Hexagonal CeHI2 from first principles

This crystal was built from LaHI2 (P63/mmc; itself a constructed crystal) by replacing La by Ce.

rVV10: plane-wave DFT (our DFT code), gave the structure
r2SCAN+D3(BJ): meta-GGA DFT (VASP), relaxed for itself
LDA: plane-wave DFT (GPAW), relaxed for itself

Computing times, on virtual CPUs of a shared AMD EPYC server
Method | k-points | One run
rVV10 (our DFT code) | 10×10×2 | 48 s on 2 CPUs
LDA (GPAW) | 10×10×2 | not given
r2SCAN+D3(BJ) (VASP) | 10×10×2 | not given
SCAN+rVV10 (VASP) | 10×10×2 | not given
HSE12s (VASP) | 6×6×1 | not given
HSE06+D3(BJ) (our DFT code) | 10×10×2 | 3.7 min on 12 CPUs
One run is the wall time to compute the 8-atom cell from scratch, at fixed geometry with those k-points, plus any analysis of its bands, orbitals and charges, which differs between methods.

Spin-orbit coupling is left out of the properties listed below, though the crystal holds I. The formation energy's elemental references include the I2 molecule. rVV10: Without U the 4f levels lie too near the Fermi level. r2SCAN+D3(BJ): Without U the 4f levels lie too near the Fermi level. The density of states is a broadened average over interpolated bands, and can be 20% or more from the value at the Fermi level itself. The spins were started parallel, and another order may lie lower. The geometry comes from the rVV10 functional, which tends to make lattice constants too large, by up to about 3%.

The crystal is hexagonal, P63/mmc (No. 194), with a = 4.173 Å, c = 15.453 Å. Its sites are H 2c (1/3, 2/3, 1/4); I 4f (2/3, 1/3, 0.1077); Ce 2b (0, 0, 1/4).

Band gap (eV): rVV10 gives 0.00, r2SCAN+D3(BJ) gives 0.25, LDA gives 0.00
Formation energy (eV/atom): rVV10 gives −1.457, r2SCAN+D3(BJ) gives −1.574, LDA gives −1.446
Spin moment per atom (μB): rVV10 gives 0.25, r2SCAN+D3(BJ) gives 0.25, LDA gives 0.25
Volume per atom (Å³): rVV10 gives 29.13, r2SCAN+D3(BJ) gives 28.94, LDA gives 26.56
Density of states at E_F (states/eV per atom): rVV10 gives 1.57, LDA gives 2.94

It has no band gap in rVV10, and the states at the Fermi level are mainly Ce f.